Relaxed surfaces of Zr2Si3S (Cmcm)

Miller indices refer to the conventional cell with roughly a = 3.6 Å, b = 30.8 Å, c = 3.6 Å. A slab's termination, or an adsorbate's site, needn't be the most stable one. Unless it was free, the lattice is the bulk crystal's, which may come from another functional.

A (010) slab (2 S, 6 Si and 4 Zr atoms), relaxed in r2SCAN:
12
Lattice="3.6171 0 0 0 3.6164 0 0 0 28.5964" pbc="T T F"
S 0.904 0 7.424
Zr 2.713 1.808 8.374
Si 2.713 0 10.526
Si 0.904 1.808 10.529
Zr 0.904 0 12.694
Si 2.713 1.808 13.533
Si 0.904 1.808 15.063
Zr 2.713 0 15.903
Si 0.904 0 18.071
Si 2.713 1.808 18.068
Zr 0.904 1.808 20.222
S 2.713 0 21.173
